Relaxed crystal structures

Sc2Hf2C3N (R-3m), relaxed in r2SCAN:
{"group": "R-3m", "cell": {"a": 3.261, "c": 32.075}, "sites": [["Sc", "6c", 0, 0, 0.127], ["Hf", "6c", 0, 0, 0.3763], ["C", "3a", 0, 0, 0], ["C", "6c", 0, 0, 0.2509], ["N", "3b", 0, 0, 0.5]]}

Nb6C3N2 (C2/m), relaxed in r2SCAN:
{"group": "C2/m", "cell": {"a": 5.452, "b": 9.488, "c": 5.412, "beta": 109.98}, "sites": [["Nb", "4i", 0.242, 0, 0.2668], ["Nb", "8j", 0.2574, 0.3275, 0.2589], ["N", "4g", 0, 0.1644, 0], ["C", "2c", 0, 0, 0.5], ["C", "4h", 0, 0.335, 0.5]]}

Th4C3N (R-3m), relaxed in r2SCAN:
{"group": "R-3m", "cell": {"a": 3.779, "c": 36.855}, "sites": [["Th", "6c", 0, 0, 0.1252], ["Th", "6c", 0, 0, 0.375], ["C", "3a", 0, 0, 0], ["C", "6c", 0, 0, 0.2463], ["N", "3b", 0, 0, 0.5]]}

ScZr3C3N (R3m), relaxed in r2SCAN:
{"group": "R3m", "cell": {"a": 3.302, "c": 32.345}, "sites": [["Sc", "3a", 0, 0, 0.1265], ["Zr", "3a", 0, 0, 0.8754], ["Zr", "3a", 0, 0, 0.3781], ["Zr", "3a", 0, 0, 0.6267], ["C", "3a", 0, 0, 0.0011], ["C", "3a", 0, 0, 0.2497], ["C", "3a", 0, 0, 0.7522], ["N", "3a", 0, 0, 0.5024]]}

ScZr3C3N (P4/mmm), relaxed in r2SCAN:
{"group": "P4/mmm", "cell": {"a": 3.3, "c": 9.329}, "sites": [["Sc", "1a", 0, 0, 0], ["N", "1c", 0.5, 0.5, 0], ["Zr", "2h", 0.5, 0.5, 0.2443], ["C", "2g", 0, 0, 0.2462], ["Zr", "1b", 0, 0, 0.5], ["C", "1d", 0.5, 0.5, 0.5]]}

Ti4WC4N (R-3m), relaxed in r2SCAN:
{"group": "R-3m", "cell": {"a": 3.046, "c": 37.425}, "sites": [["W", "3a", 0, 0, 0], ["Ti", "6c", 0, 0, 0.2], ["Ti", "6c", 0, 0, 0.4007], ["C", "6c", 0, 0, 0.1009], ["C", "6c", 0, 0, 0.2997], ["N", "3b", 0, 0, 0.5]]}

YTh2CN2 (P-3m1), relaxed in r2SCAN:
{"group": "P-3m1", "cell": {"a": 3.655, "c": 8.928}, "sites": [["C", "1a", 0, 0, 0], ["Th", "2d", "1/3", "2/3", 0.1739], ["N", "2d", "1/3", "2/3", 0.6566], ["Y", "1b", 0, 0, 0.5]]}

YZr4C4N (I4/mmm), relaxed in PBEsol:
{"group": "I4/mmm", "cell": {"a": 3.322, "c": 23.603}, "sites": [["Y", "2a", 0, 0, 0], ["N", "2b", 0, 0, 0.5], ["C", "4e", 0, 0, 0.1029], ["Zr", "4e", 0, 0, 0.2009], ["C", "4e", 0, 0, 0.2997], ["Zr", "4e", 0, 0, 0.3983]]}

Ce3C2N (P-3m1), relaxed in r2SCAN:
{"group": "P-3m1", "cell": {"a": 3.652, "c": 8.908}, "sites": [["N", "1a", 0, 0, 0], ["Ce", "2d", "1/3", "2/3", 0.1627], ["C", "2d", "1/3", "2/3", 0.6735], ["Ce", "1b", 0, 0, 0.5]]}

Ce4C3N (Pm-3m), relaxed in r2SCAN:
{"group": "Pm-3m", "cell": {"a": 5.161}, "sites": [["Ce", "1a", 0, 0, 0], ["Ce", "3c", 0, 0.5, 0.5], ["C", "3d", 0.5, 0, 0], ["N", "1b", 0.5, 0.5, 0.5]]}

Hf8BC3N4 (R-3m), relaxed in PBEsol:
{"group": "R-3m", "cell": {"a": 6.479, "c": 15.851}, "sites": [["B", "3a", 0, 0, 0], ["C", "9e", 0.5, 0, 0], ["N", "3b", 0, 0, 0.5], ["N", "9d", 0.5, 0, 0.5], ["Hf", "6c", 0, 0, 0.2513], ["Hf", "18h", 0.1675, 0.8325, 0.083]]}

Zr12BC6N5 (P-3m1), relaxed in PBEsol:
{"group": "P-3m1", "cell": {"a": 6.559, "c": 8.035}, "sites": [["B", "1a", 0, 0, 0], ["N", "3e", 0.5, 0, 0], ["N", "2d", "1/3", "2/3", 0.3351], ["C", "6i", 0.8321, 0.1679, 0.3314], ["Zr", "6i", 0.1678, 0.8322, 0.1686], ["Zr", "2d", "1/3", "2/3", 0.8313], ["Zr", "1b", 0, 0, 0.5], ["Zr", "3f", 0.5, 0, 0.5]]}

Zr32BC24N7 (P4/mmm), relaxed in PBEsol:
{"group": "P4/mmm", "cell": {"a": 6.577, "c": 18.6}, "sites": [["B", "1a", 0, 0, 0], ["N", "1c", 0.5, 0.5, 0], ["N", "2f", 0, 0.5, 0], ["Zr", "4j", 0.2524, 0.2524, 0], ["Zr", "2g", 0, 0, 0.127], ["Zr", "2h", 0.5, 0.5, 0.1259], ["Zr", "4i", 0, 0.5, 0.1249], ["C", "8r", 0.2515, 0.2515, 0.1247], ["C", "2g", 0, 0, 0.2502], ["N", "2h", 0.5, 0.5, 0.2495], ["C", "4i", 0, 0.5, 0.2502], ["Zr", "8r", 0.25, 0.25, 0.2501], ["Zr", "2g", 0, 0, 0.3748], ["Zr", "2h", 0.5, 0.5, 0.3747], ["Zr", "4i", 0, 0.5, 0.375], ["C", "8r", 0.2505, 0.2505, 0.3755], ["C", "1b", 0, 0, 0.5], ["C", "1d", 0.5, 0.5, 0.5], ["N", "2e", 0, 0.5, 0.5], ["Zr", "4k", 0.2502, 0.2502, 0.5]]}

Zr32BC24N7 (P4/mmm), relaxed in r2SCAN:
{"group": "P4/mmm", "cell": {"a": 6.634, "c": 18.758}, "sites": [["B", "1a", 0, 0, 0], ["N", "1c", 0.5, 0.5, 0], ["N", "2f", 0, 0.5, 0], ["Zr", "4j", 0.2513, 0.2513, 0], ["Zr", "2g", 0, 0, 0.1267], ["Zr", "2h", 0.5, 0.5, 0.1257], ["Zr", "4i", 0, 0.5, 0.1252], ["C", "8r", 0.2519, 0.2519, 0.1246], ["C", "2g", 0, 0, 0.2502], ["N", "2h", 0.5, 0.5, 0.2495], ["C", "4i", 0, 0.5, 0.2502], ["Zr", "8r", 0.2497, 0.2497, 0.2501], ["Zr", "2g", 0, 0, 0.3749], ["Zr", "2h", 0.5, 0.5, 0.375], ["Zr", "4i", 0, 0.5, 0.3748], ["C", "8r", 0.2506, 0.2506, 0.3756], ["C", "1b", 0, 0, 0.5], ["C", "1d", 0.5, 0.5, 0.5], ["N", "2e", 0, 0.5, 0.5], ["Zr", "4k", 0.2501, 0.2501, 0.5]]}

Zr32BC24N7 (Pmmm), relaxed in r2SCAN:
{"group": "Pmmm", "cell": {"a": 6.633, "b": 6.631, "c": 18.755}, "sites": [["B", "1a", 0, 0, 0], ["C", "1f", 0.5, 0.5, 0], ["N", "1b", 0.5, 0, 0], ["N", "1e", 0, 0.5, 0], ["Zr", "4y", 0.2523, 0.2522, 0], ["Zr", "2q", 0, 0, 0.1269], ["Zr", "2r", 0, 0.5, 0.1248], ["Zr", "2s", 0.5, 0, 0.125], ["Zr", "2t", 0.5, 0.5, 0.1257], ["C", "8A", 0.2506, 0.2505, 0.1256], ["C", "2q", 0, 0, 0.2504], ["N", "2r", 0, 0.5, 0.2495], ["N", "2s", 0.5, 0, 0.25], ["C", "2t", 0.5, 0.5, 0.2504], ["Zr", "8A", 0.2502, 0.2504, 0.2501], ["Zr", "2q", 0, 0, 0.3751], ["Zr", "2r", 0, 0.5, 0.3752], ["Zr", "2s", 0.5, 0, 0.3752], ["Zr", "2t", 0.5, 0.5, 0.375], ["C", "8A", 0.2507, 0.2492, 0.3746], ["C", "1c", 0, 0, 0.5], ["N", "1d", 0.5, 0, 0.5], ["C", "1g", 0, 0.5, 0.5], ["C", "1h", 0.5, 0.5, 0.5], ["Zr", "4z", 0.2495, 0.2506, 0.5]]}
